Relaxed structures from a DFT study of Ga on Ru's site at the antiphase boundary on (112) in RuAl (Pm-3m)

They can include metastable forms and reference structures, such as a clean host or a free molecule. Learned potentials proposed many of the starting structures, and made any amorphous part.

A guest at one site (Al80GaRu79), relaxed in r2SCAN:
160
Lattice="8.4377 0 0 0 10.334 0 0 -1.3438 24.4593" pbc="T T T"
Al 2.109 1.102 0.573
Al 6.329 1.102 0.573
Ru 2.11 3.684 0.577
Ru 6.328 3.684 0.577
Al 2.11 6.269 0.573
Al 6.328 6.269 0.573
Ru 2.11 8.853 0.575
Ru 6.328 8.853 0.575
Ru 0 1.961 1.793
Ru 4.219 1.961 1.791
Al 0 4.545 1.789
Al 4.219 4.546 1.787
Ru 0 7.13 1.787
Ru 4.219 7.13 1.791
Al 0 9.713 1.789
Al 4.219 9.713 1.788
Ru 2.111 0.236 3.01
Ru 6.327 0.236 3.01
Al 2.108 2.819 3.011
Al 6.329 2.819 3.011
Ru 2.11 5.403 3.006
Ru 6.327 5.403 3.006
Al 2.108 7.987 3.009
Al 6.33 7.987 3.009
Al 0 1.102 4.227
Al 4.219 1.101 4.228
Ru 0 3.683 4.227
Ru 4.219 3.681 4.219
Al 0 6.274 4.209
Al 4.219 6.268 4.221
Ru 0 8.854 4.226
Ru 4.219 8.851 4.223
Ru 2.108 1.964 5.448
Ru 6.329 1.964 5.448
Al 2.116 4.547 5.442
Al 6.322 4.547 5.442
Ru 2.109 7.133 5.441
Ru 6.329 7.133 5.441
Al 2.109 9.716 5.449
Al 6.328 9.716 5.449
Ru 0 5.423 6.622
Ru 4.219 5.419 6.644
Ru 4.219 0.247 6.659
Ru 0 0.252 6.661
Al 0 2.825 6.678
Al 4.219 2.828 6.661
Al 0 7.999 6.67
Al 4.219 7.992 6.668
Al 2.095 1.083 7.899
Al 6.343 1.083 7.899
Ru 2.11 3.68 7.875
Ru 6.328 3.68 7.875
Al 2.107 6.249 7.887
Al 6.33 6.249 7.887
Ru 2.109 8.846 7.876
Ru 6.329 8.846 7.876
Al 4.219 4.532 9.037
Al 0 4.578 8.974
Ru 4.219 1.929 9.095
Ru 0 7.117 9.124
Ru 4.219 7.104 9.115
Al 0 9.719 9.058
Al 4.219 9.691 9.058
Ru 0 1.991 9.198
Al 2.153 2.71 10.233
Al 6.284 2.71 10.233
Al 2.115 7.899 10.247
Al 6.322 7.899 10.247
Ru 2.097 5.296 10.448
Ru 6.341 5.296 10.448
Ru 2.113 0.153 10.45
Ru 6.324 0.153 10.45
Al 4.219 1.049 11.445
Al 4.219 6.214 11.446
Al 0 0.984 11.496
Ga 0 3.631 11.541
Ru 4.219 3.631 11.515
Al 0 6.281 11.459
Ru 0 8.814 11.553
Ru 4.219 8.805 11.557
Ru 2.108 9.234 12.842
Ru 6.329 9.234 12.842
Al 2.125 1.513 12.937
Al 6.313 1.513 12.937
Ru 2.139 4.116 12.852
Ru 6.298 4.116 12.852
Al 2.111 6.67 12.96
Al 6.327 6.67 12.96
Ru 0 2.416 13.89
Ru 4.219 2.433 13.942
Ru 0 7.585 13.953
Ru 4.219 7.592 13.96
Al 0 -0.167 14.148
Al 4.219 -0.155 14.137
Al 4.219 5.011 14.15
Al 0 5.001 14.17
Ru 2.112 0.628 15.263
Ru 6.326 0.628 15.263
Al 2.102 3.214 15.319
Al 6.336 3.214 15.319
Ru 2.11 5.807 15.296
Ru 6.328 5.807 15.296
Al 2.106 8.378 15.341
Al 6.331 8.378 15.341
Al 0 1.507 16.472
Al 4.219 1.503 16.493
Ru 0 4.072 16.53
Ru 4.219 4.07 16.521
Al 0 6.67 16.5
Al 4.219 6.668 16.508
Ru 0 9.245 16.526
Ru 4.219 9.241 16.519
Al 2.112 -0.233 17.721
Al 6.326 -0.233 17.721
Ru 2.106 2.341 17.727
Ru 6.331 2.341 17.727
Al 2.113 4.929 17.73
Al 6.324 4.929 17.73
Ru 2.108 7.512 17.744
Ru 6.33 7.512 17.744
Ru 0 0.627 18.939
Ru 4.219 0.624 18.948
Al 4.219 3.204 18.943
Ru 0 5.794 18.947
Al 4.219 8.375 18.947
Al 0 3.206 18.951
Ru 4.219 5.791 18.953
Al 0 8.378 18.952
Ru 2.111 -1.091 20.166
Ru 6.326 -1.091 20.166
Al 2.108 1.49 20.162
Al 6.33 1.49 20.162
Ru 2.111 4.073 20.168
Ru 6.327 4.073 20.168
Al 2.109 6.655 20.169
Al 6.329 6.655 20.169
Al 0 -0.23 21.378
Al 4.219 -0.231 21.383
Ru 0 2.351 21.383
Ru 4.219 2.352 21.38
Al 0 4.934 21.381
Al 4.219 4.936 21.385
Ru 0 7.518 21.381
Ru 4.219 7.52 21.382
Ru 2.109 0.627 22.597
Ru 6.329 0.627 22.597
Al 2.11 3.209 22.603
Al 6.328 3.209 22.603
Ru 2.109 5.794 22.599
Ru 6.329 5.794 22.599
Al 2.109 8.377 22.601
Al 6.328 8.377 22.601
Ru 0 -1.097 23.813
Ru 4.219 -1.098 23.816
Al 0 1.487 23.818
Al 4.219 1.486 23.815
Ru 0 4.071 23.815
Ru 4.219 4.069 23.816
Al 0 6.655 23.816
Al 4.219 6.653 23.816

A guest at one site (Al80GaRu79), relaxed in r2SCAN:
160
Lattice="8.4377 0 0 0 10.334 0 0 -1.3438 24.4593" pbc="T T T"
Al 2.109 1.098 0.576
Al 6.328 1.098 0.567
Ru 2.109 3.685 0.568
Ru 6.328 3.683 0.578
Al 2.109 6.266 0.574
Al 6.328 6.265 0.572
Ru 2.109 8.847 0.576
Ru 6.328 8.848 0.575
Ru 4.222 1.956 1.788
Ru 8.434 1.956 1.788
Al 0.003 4.541 1.788
Al 4.216 4.541 1.788
Ru 4.221 7.122 1.792
Ru 8.436 7.122 1.792
Al 0.003 9.706 1.788
Al 4.216 9.706 1.788
Ru 2.109 0.231 3.01
Ru 6.328 0.231 2.995
Al 2.109 2.824 2.981
Al 6.328 2.814 3.011
Ru 2.109 5.402 3.01
Ru 6.328 5.397 3.008
Al 2.109 7.982 3.009
Al 6.328 7.982 3.01
Al 4.228 1.09 4.221
Al 8.428 1.09 4.221
Ru -0.001 3.673 4.22
Ru 4.219 3.673 4.22
Al -0.001 6.258 4.23
Al 4.22 6.258 4.23
Ru 0.002 8.84 4.221
Ru 4.217 8.84 4.221
Ru 2.109 1.972 5.388
Ru 6.328 1.963 5.444
Al 2.109 4.547 5.446
Ru 2.109 7.123 5.442
Ru 6.328 7.122 5.444
Al 6.328 9.716 5.422
Al 6.328 4.537 5.451
Al 2.109 9.704 5.457
Ru 4.222 0.235 6.654
Ru 8.435 0.235 6.654
Al 0.006 2.807 6.67
Al 4.213 2.807 6.67
Ru 4.222 5.391 6.661
Ru 8.435 5.391 6.661
Al 0.028 7.969 6.661
Al 4.191 7.969 6.661
Al 2.109 1.129 7.742
Ru 6.328 8.791 7.817
Al 6.328 1.059 7.894
Ru 6.328 3.637 7.887
Ru 2.109 3.669 7.878
Al 2.109 6.246 7.883
Al 6.328 6.207 7.896
Ru 2.109 8.88 7.965
Al 4.336 9.648 8.991
Al 8.321 9.648 8.991
Al 4.225 4.515 9.062
Al 8.431 4.515 9.062
Ru 4.222 7.098 9.123
Ru 8.435 7.098 9.123
Ru 0.048 1.888 9.169
Ru 4.171 1.888 9.169
Al 2.109 2.84 10.248
Al 6.328 7.883 10.235
Ga 2.109 0.102 10.265
Al 6.328 2.715 10.254
Al 2.109 7.798 10.272
Ru 6.328 0.138 10.454
Ru 2.109 5.329 10.452
Ru 6.328 5.301 10.465
Al 4.25 1.087 11.531
Al 8.406 1.087 11.531
Al 0.003 6.242 11.462
Al 4.216 6.242 11.462
Ru 4.223 8.869 11.492
Ru 8.434 8.869 11.492
Ru 0.001 3.655 11.562
Ru 4.217 3.655 11.562
Ru 2.109 9.406 12.734
Ru 6.328 9.245 12.83
Ru 2.109 4.101 12.859
Ru 6.328 4.081 12.852
Al 2.109 6.713 12.94
Al 6.328 6.666 12.95
Al 6.328 1.51 12.995
Al 2.109 1.59 13.057
Ru 0.002 7.618 13.919
Ru 4.217 7.618 13.919
Ru 4.23 2.441 13.974
Ru 8.427 2.441 13.974
Al 4.22 5.028 14.146
Al 8.436 5.028 14.146
Al 4.221 -0.147 14.154
Al 8.436 -0.147 14.154
Ru 2.109 0.644 15.302
Ru 6.328 0.632 15.292
Ru 2.109 5.82 15.262
Ru 6.328 5.809 15.269
Al 2.109 8.404 15.295
Al 6.328 8.383 15.335
Al 2.109 3.232 15.362
Al 6.328 3.221 15.357
Al 4.222 1.509 16.515
Al 8.434 1.509 16.515
Ru -0.001 4.087 16.525
Ru 4.22 4.087 16.525
Al 0.001 6.68 16.49
Al 4.218 6.68 16.49
Ru 0.002 9.241 16.52
Ru 4.217 9.241 16.52
Al 2.109 -0.234 17.736
Al 6.328 -0.237 17.731
Ru 2.109 2.347 17.747
Ru 6.328 2.346 17.748
Al 2.109 4.94 17.723
Al 6.328 4.938 17.727
Ru 2.109 7.517 17.724
Ru 6.328 7.512 17.737
Al 0.001 3.21 18.95
Al 4.218 3.21 18.95
Ru 0 5.795 18.947
Ru 4.219 5.795 18.947
Al 0.001 8.375 18.947
Al 4.218 8.375 18.947
Ru 4.221 0.623 18.952
Ru 8.436 0.623 18.952
Ru 2.109 -1.095 20.171
Ru 6.328 -1.094 20.17
Al 2.109 1.488 20.17
Al 6.328 1.49 20.171
Ru 2.109 4.078 20.167
Ru 6.328 4.077 20.169
Al 2.109 6.659 20.16
Al 6.328 6.657 20.167
Al 0 -0.231 21.384
Al 4.219 -0.231 21.384
Ru 0 2.353 21.382
Ru 4.219 2.353 21.382
Al 0 4.937 21.381
Al 4.219 4.937 21.381
Ru 0 7.519 21.383
Ru 4.219 7.519 21.383
Ru 2.109 0.625 22.6
Ru 6.328 0.626 22.599
Al 2.109 3.211 22.598
Al 6.328 3.209 22.603
Ru 2.109 5.794 22.597
Ru 6.328 5.793 22.599
Al 2.109 8.375 22.604
Al 6.328 8.376 22.604
Ru 0.001 -1.1 23.816
Ru 4.218 -1.1 23.816
Al 4.221 1.484 23.815
Al 8.436 1.484 23.815
Ru 0 4.068 23.814
Ru 4.219 4.068 23.814
Al 0 6.65 23.818
Al 4.219 6.65 23.818

A guest at one site (Al80GaRu79), relaxed in r2SCAN:
160
Lattice="8.4377 0 0 0 10.334 0 0 -1.3438 24.4593" pbc="T T T"
Al 2.108 1.1 0.572
Al 6.33 1.1 0.572
Ru 2.113 3.685 0.571
Ru 6.324 3.685 0.571
Al 2.107 6.27 0.573
Al 6.331 6.27 0.573
Ru 2.111 8.851 0.577
Ru 6.326 8.851 0.577
Ru 0 1.965 1.79
Ru 4.219 1.965 1.78
Al 4.219 4.547 1.791
Al 0 4.56 1.757
Ru 0 7.138 1.795
Ru 4.219 7.13 1.794
Al 0 9.715 1.792
Al 4.219 9.715 1.789
Ru 2.109 0.239 3.006
Ru 6.329 0.239 3.006
Al 2.118 2.822 3.004
Al 6.319 2.822 3.004
Ru 2.11 5.408 3.006
Ru 6.328 5.408 3.006
Al 2.108 7.99 3.019
Al 6.329 7.99 3.019
Al 0 1.111 4.232
Al 4.219 1.111 4.207
Ru 0 3.712 4.162
Ru 4.219 3.692 4.225
Al 0 6.288 4.232
Al 4.219 6.267 4.239
Ru 0 8.862 4.233
Ru 4.219 8.854 4.225
Ru 2.113 1.968 5.437
Ru 6.324 1.968 5.437
Al 2.107 4.549 5.45
Al 6.331 4.549 5.45
Al 2.085 9.714 5.447
Al 6.352 9.714 5.447
Ru 2.113 7.13 5.453
Ru 6.325 7.13 5.453
Al 0 2.895 6.503
Ru 4.219 0.213 6.607
Ru 0 0.321 6.737
Al 4.219 2.814 6.668
Ru 0 5.42 6.663
Ru 4.219 5.386 6.674
Al 0 8.008 6.669
Al 4.219 7.969 6.672
Al 2.218 1.041 7.829
Al 6.219 1.041 7.829
Ru 2.048 3.622 7.916
Ru 6.389 3.622 7.916
Al 2.113 6.24 7.898
Al 6.325 6.24 7.898
Ru 2.106 8.85 7.888
Ru 6.332 8.85 7.888
Ga 0 1.969 9.021
Al 4.219 9.702 9.033
Ru 4.219 1.943 9.124
Al 4.219 4.534 9.059
Al 0 4.654 9.061
Ru 0 7.123 9.138
Ru 4.219 7.116 9.126
Al 0 9.613 9.058
Al 2.189 2.762 10.317
Al 6.248 2.762 10.317
Al 2.118 7.906 10.261
Al 6.319 7.906 10.261
Ru 2.08 0.197 10.426
Ru 6.358 0.197 10.426
Ru 2.105 5.321 10.461
Ru 6.333 5.321 10.461
Al 4.219 1.105 11.464
Ru 0 3.598 11.474
Al 0 6.219 11.472
Al 4.219 6.29 11.453
Ru 0 8.822 11.544
Ru 4.219 8.892 11.535
Al 0 1.015 11.568
Ru 4.219 3.717 11.577
Ru 2.106 9.253 12.829
Ru 6.331 9.253 12.829
Ru 2.088 4.08 12.851
Ru 6.35 4.08 12.851
Al 2.109 6.666 12.942
Al 6.329 6.666 12.942
Al 2.118 1.506 12.962
Al 6.319 1.506 12.962
Ru 0 2.415 13.938
Ru 4.219 2.427 13.944
Ru 0 7.578 13.936
Ru 4.219 7.598 13.922
Al 4.219 -0.157 14.14
Al 4.219 5.013 14.139
Al 0 -0.176 14.164
Al 0 4.997 14.158
Ru 2.112 0.624 15.275
Ru 6.326 0.624 15.275
Al 2.106 3.203 15.343
Al 6.332 3.203 15.343
Ru 2.111 5.792 15.268
Ru 6.326 5.792 15.268
Al 2.11 8.37 15.33
Al 6.328 8.37 15.33
Al 0 1.495 16.497
Al 4.219 1.494 16.502
Ru 0 4.067 16.525
Ru 4.219 4.065 16.517
Al 0 6.661 16.497
Al 4.219 6.662 16.493
Ru 0 9.231 16.524
Ru 4.219 9.231 16.517
Al 2.111 -0.244 17.724
Al 6.326 -0.244 17.724
Ru 2.109 2.334 17.738
Ru 6.329 2.334 17.738
Al 2.111 4.924 17.723
Al 6.326 4.924 17.723
Ru 2.11 7.5 17.732
Ru 6.327 7.5 17.732
Ru 0 0.615 18.946
Ru 4.219 0.616 18.949
Al 0 3.199 18.949
Al 4.219 3.199 18.945
Ru 0 5.784 18.945
Ru 4.219 5.784 18.947
Al 0 8.365 18.949
Al 4.219 8.366 18.945
Ru 2.11 -1.099 20.167
Ru 6.328 -1.099 20.167
Al 2.108 1.483 20.166
Al 6.329 1.483 20.166
Ru 2.11 4.07 20.165
Ru 6.327 4.07 20.165
Al 2.109 6.651 20.164
Al 6.328 6.651 20.164
Al 0 -0.236 21.381
Al 4.219 -0.234 21.382
Ru 0 2.348 21.382
Ru 4.219 2.349 21.379
Al 0 4.933 21.376
Al 4.219 4.933 21.381
Ru 0 7.516 21.382
Ru 4.219 7.516 21.381
Ru 2.108 0.623 22.598
Ru 6.329 0.623 22.598
Al 2.112 3.207 22.599
Al 6.326 3.207 22.599
Ru 2.109 5.792 22.598
Ru 6.328 5.792 22.598
Al 2.11 8.374 22.602
Al 6.328 8.374 22.602
Ru 0 -1.1 23.815
Ru 4.219 -1.1 23.814
Al 0 1.485 23.816
Al 4.219 1.485 23.809
Ru 0 4.071 23.806
Ru 4.219 4.069 23.816
Al 0 6.652 23.819
Al 4.219 6.652 23.817

A guest at one site (Al80GaRu79), relaxed in r2SCAN:
160
Lattice="8.4377 0 0 0 10.334 0 0 -1.3438 24.4593" pbc="T T T"
Al 2.213 1.054 0.514
Al 6.224 1.054 0.514
Ru 2.047 3.629 0.611
Ru 6.391 3.629 0.611
Al 2.114 6.25 0.571
Al 6.324 6.25 0.571
Ru 2.112 8.843 0.573
Ru 6.326 8.843 0.573
Ga 0 1.966 1.79
Ru 4.219 1.962 1.793
Al 4.219 4.536 1.79
Al 0 4.657 1.789
Ru 0 7.131 1.793
Ru 4.219 7.13 1.791
Al 0 9.606 1.791
Al 4.219 9.722 1.79
Ru 2.049 0.293 2.976
Ru 6.389 0.293 2.976
Ru 2.113 5.415 3.013
Ru 6.325 5.415 3.013
Al 2.115 8.008 3.013
Al 6.323 8.008 3.013
Al 2.214 2.869 3.073
Al 6.224 2.869 3.073
Al 4.219 1.113 4.221
Ru 0 3.634 4.155
Al 0 6.261 4.231
Al 4.219 6.302 4.227
Ru 0 8.85 4.231
Ru 4.219 8.879 4.218
Ru 4.219 3.726 4.277
Al 0 1.06 4.355
Al 2.084 4.562 5.449
Al 6.353 4.562 5.449
Ru 2.113 7.148 5.447
Ru 6.324 7.148 5.447
Al 2.108 9.732 5.437
Al 6.329 9.732 5.437
Ru 2.112 1.975 5.454
Ru 6.326 1.975 5.454
Ru 0 0.24 6.707
Ru 4.219 0.255 6.659
Al 0 2.833 6.663
Al 4.219 2.828 6.689
Ru 0 5.421 6.659
Ru 4.219 5.424 6.657
Al 0 7.992 6.671
Al 4.219 8.006 6.665
Al 2.116 1.102 7.904
Al 6.321 1.102 7.904
Ru 2.109 3.698 7.879
Ru 6.329 3.698 7.879
Al 2.111 6.268 7.896
Al 6.327 6.268 7.896
Ru 2.11 8.864 7.875
Ru 6.328 8.864 7.875
Ru 0 1.97 9.127
Ru 4.219 1.973 9.136
Al 0 4.558 9.06
Al 4.219 4.562 9.06
Ru 0 7.131 9.12
Ru 4.219 7.14 9.126
Al 0 9.716 9.084
Al 4.219 9.728 9.059
Al 2.107 2.754 10.255
Al 6.33 2.754 10.255
Al 2.107 7.919 10.25
Al 6.33 7.919 10.25
Ru 2.111 0.172 10.462
Ru 6.326 0.172 10.462
Ru 2.11 5.339 10.459
Ru 6.327 5.339 10.459
Al 0 6.27 11.449
Al 0 1.103 11.453
Al 4.219 1.104 11.46
Al 4.219 6.272 11.453
Ru 0 3.692 11.557
Ru 4.219 3.695 11.555
Ru 0 8.853 11.559
Ru 4.219 8.858 11.554
Ru 2.109 4.062 12.838
Ru 6.328 4.062 12.838
Ru 2.11 9.228 12.84
Ru 6.328 9.228 12.84
Al 2.108 1.483 12.941
Al 6.33 1.483 12.941
Al 2.109 6.651 12.94
Al 6.329 6.651 12.94
Ru 0 2.413 13.935
Ru 4.219 2.414 13.932
Ru 0 7.58 13.938
Ru 4.219 7.582 13.933
Al 0 -0.167 14.139
Al 4.219 -0.167 14.139
Al 0 5.002 14.135
Al 4.219 5.001 14.139
Ru 2.109 0.612 15.266
Ru 6.329 0.612 15.266
Al 2.111 3.191 15.331
Al 6.326 3.191 15.331
Ru 2.109 5.78 15.266
Ru 6.328 5.78 15.266
Al 2.11 8.357 15.334
Al 6.328 8.357 15.334
Al 0 1.483 16.493
Al 4.219 1.486 16.487
Ru 0 4.058 16.509
Ru 4.219 4.057 16.517
Al 0 6.651 16.495
Al 4.219 6.651 16.492
Ru 0 9.222 16.515
Ru 4.219 9.222 16.516
Al 2.107 -0.254 17.718
Al 6.33 -0.254 17.718
Ru 2.112 2.324 17.73
Ru 6.326 2.324 17.73
Al 2.107 4.914 17.719
Al 6.33 4.914 17.719
Ru 2.111 7.49 17.734
Ru 6.326 7.49 17.734
Ru 0 0.61 18.943
Ru 4.219 0.609 18.934
Al 0 3.201 18.918
Al 4.219 3.191 18.943
Ru 0 5.781 18.946
Ru 4.219 5.774 18.945
Al 0 8.359 18.941
Al 4.219 8.359 18.942
Ru 2.108 -1.108 20.16
Ru 6.329 -1.108 20.16
Al 2.116 1.472 20.158
Al 6.321 1.472 20.158
Ru 2.11 4.059 20.163
Ru 6.327 4.059 20.163
Al 2.109 6.641 20.166
Al 6.329 6.641 20.166
Ru 0 2.361 21.33
Al 0 -0.238 21.387
Al 4.219 -0.234 21.361
Ru 4.219 2.347 21.38
Al 0 4.938 21.38
Al 4.219 4.924 21.387
Ru 0 7.514 21.378
Ru 4.219 7.511 21.377
Ru 2.112 0.618 22.59
Ru 6.325 0.618 22.59
Al 2.107 3.196 22.611
Al 6.33 3.196 22.611
Ru 2.113 5.78 22.596
Ru 6.324 5.78 22.596
Al 2.086 8.364 22.598
Al 6.352 8.364 22.598
Al 0 1.531 23.685
Ru 4.219 -1.139 23.765
Al 4.219 1.474 23.825
Ru 4.219 4.041 23.823
Ru 0 4.07 23.811
Al 4.219 6.622 23.815
Al 0 6.661 23.81
Ru 0 -1.047 23.883

A guest at one site (Al80GaRu79), relaxed in r2SCAN:
160
Lattice="8.4377 0 0 0 10.334 0 0 -1.3438 24.4593" pbc="T T T"
Al 2.109 0.991 0.576
Al 6.328 1.109 0.574
Ga 2.109 3.685 0.575
Ru 6.328 3.684 0.576
Al 6.328 6.258 0.574
Al 2.109 6.377 0.574
Ru 2.109 8.851 0.576
Ru 6.328 8.851 0.576
Ru 0.062 2.016 1.759
Ru 4.157 2.016 1.759
Ru 4.223 7.138 1.795
Ru 8.434 7.138 1.795
Al 4.223 9.731 1.792
Al 8.433 9.731 1.792
Al 4.324 4.592 1.851
Al 8.333 4.592 1.851
Ru 2.109 5.351 2.939
Ru 2.109 0.234 3.016
Ru 6.328 0.264 3.002
Al 6.328 2.831 3.004
Al 2.109 7.977 3.016
Al 6.328 8.018 3.012
Al 2.109 2.775 3.143
Ru 6.328 5.444 3.061
Al 0.002 1.112 4.217
Al 4.217 1.112 4.217
Ru 4.222 3.689 4.234
Ru 8.435 3.689 4.234
Al 0.025 6.278 4.229
Al 4.194 6.278 4.229
Ru 4.222 8.862 4.227
Ru 8.434 8.862 4.227
Ru 6.328 1.968 5.448
Al 2.109 4.555 5.438
Ru 2.109 7.137 5.449
Ru 6.328 7.139 5.449
Al 2.109 9.712 5.447
Al 6.328 9.727 5.438
Ru 2.109 1.954 5.5
Al 6.328 4.551 5.466
Ru 4.22 0.262 6.658
Ru 8.436 0.262 6.658
Al 4.227 2.841 6.678
Al 8.429 2.841 6.678
Ru 0.001 5.429 6.661
Ru 4.218 5.429 6.661
Al 0 8.006 6.669
Al 4.219 8.006 6.669
Al 2.109 1.088 7.926
Al 6.328 1.102 7.9
Ru 2.109 3.694 7.876
Ru 6.328 3.696 7.886
Al 2.109 6.266 7.901
Al 6.328 6.267 7.9
Ru 2.109 8.857 7.873
Ru 6.328 8.865 7.873
Ru 4.22 1.973 9.129
Ru 8.436 1.973 9.129
Al 0.002 4.564 9.06
Al 4.217 4.564 9.06
Ru 4.22 7.141 9.125
Ru 8.436 7.141 9.125
Al 0.001 9.729 9.058
Al 4.218 9.729 9.058
Al 2.109 2.755 10.254
Al 6.328 2.752 10.259
Al 2.109 7.921 10.251
Al 6.328 7.92 10.253
Ru 2.109 0.17 10.461
Ru 6.328 0.172 10.458
Ru 2.109 5.341 10.459
Ru 6.328 5.34 10.458
Al 0 1.104 11.454
Al 4.219 1.104 11.454
Al 4.22 6.272 11.45
Al 8.436 6.272 11.45
Ru 0.001 3.694 11.555
Ru 4.218 3.694 11.555
Ru 0 8.859 11.555
Ru 4.219 8.859 11.555
Ru 2.109 4.059 12.838
Ru 6.328 4.06 12.837
Ru 2.109 9.227 12.839
Ru 6.328 9.226 12.836
Al 2.109 1.481 12.94
Al 6.328 1.479 12.941
Al 2.109 6.649 12.935
Al 6.328 6.648 12.94
Ru 0 2.412 13.933
Ru 4.219 2.412 13.933
Ru 0 7.58 13.932
Ru 4.219 7.58 13.932
Al 0 -0.169 14.138
Al 4.219 -0.169 14.138
Al 4.22 5 14.137
Al 8.437 5 14.137
Ru 2.109 0.611 15.266
Ru 6.328 0.61 15.265
Al 2.109 3.189 15.332
Al 6.328 3.19 15.328
Ru 2.109 5.782 15.261
Ru 6.328 5.779 15.266
Al 2.109 8.356 15.334
Al 6.328 8.355 15.332
Al 0.001 1.483 16.491
Al 4.218 1.483 16.491
Ru 4.22 4.055 16.512
Ru 8.436 4.055 16.512
Al 0.001 6.651 16.492
Al 4.217 6.651 16.492
Ru 4.221 9.221 16.515
Ru 8.436 9.221 16.515
Al 2.109 -0.254 17.718
Al 6.328 -0.253 17.718
Ru 2.109 2.324 17.732
Ru 6.328 2.325 17.723
Al 2.109 4.922 17.694
Al 6.328 4.912 17.717
Ru 2.109 7.495 17.735
Ru 6.328 7.489 17.734
Ru 0.002 0.606 18.94
Ru 4.217 0.606 18.94
Al 4.226 3.187 18.937
Al 8.431 3.187 18.937
Ru 4.22 5.773 18.943
Ru 8.436 5.773 18.943
Al 0.001 8.357 18.946
Al 4.218 8.357 18.946
Al 6.328 1.483 20.145
Ru 2.109 4.082 20.114
Ru 2.109 -1.1 20.164
Ru 6.328 -1.103 20.161
Al 2.109 1.48 20.172
Ru 6.328 4.067 20.163
Al 6.328 6.642 20.173
Al 2.109 6.657 20.164
Al 0.024 -0.245 21.378
Al 4.195 -0.245 21.378
Ru 4.222 2.342 21.372
Ru 8.434 2.342 21.372
Al 0.002 4.92 21.39
Al 4.217 4.92 21.39
Ru 4.222 7.503 21.379
Ru 8.434 7.503 21.379
Ru 6.328 0.583 22.548
Al 2.109 3.252 22.469
Al 6.328 3.196 22.608
Ru 2.109 5.792 22.594
Ru 6.328 5.763 22.606
Al 6.328 8.343 22.6
Al 2.109 8.382 22.596
Ru 2.109 0.676 22.668
Ru 4.222 -1.109 23.812
Ru 8.435 -1.109 23.812
Al 4.323 1.436 23.755
Al 8.333 1.436 23.755
Ru 0.062 4.011 23.849
Ru 4.157 4.011 23.849
Al 4.223 6.632 23.813
Al 8.433 6.632 23.813
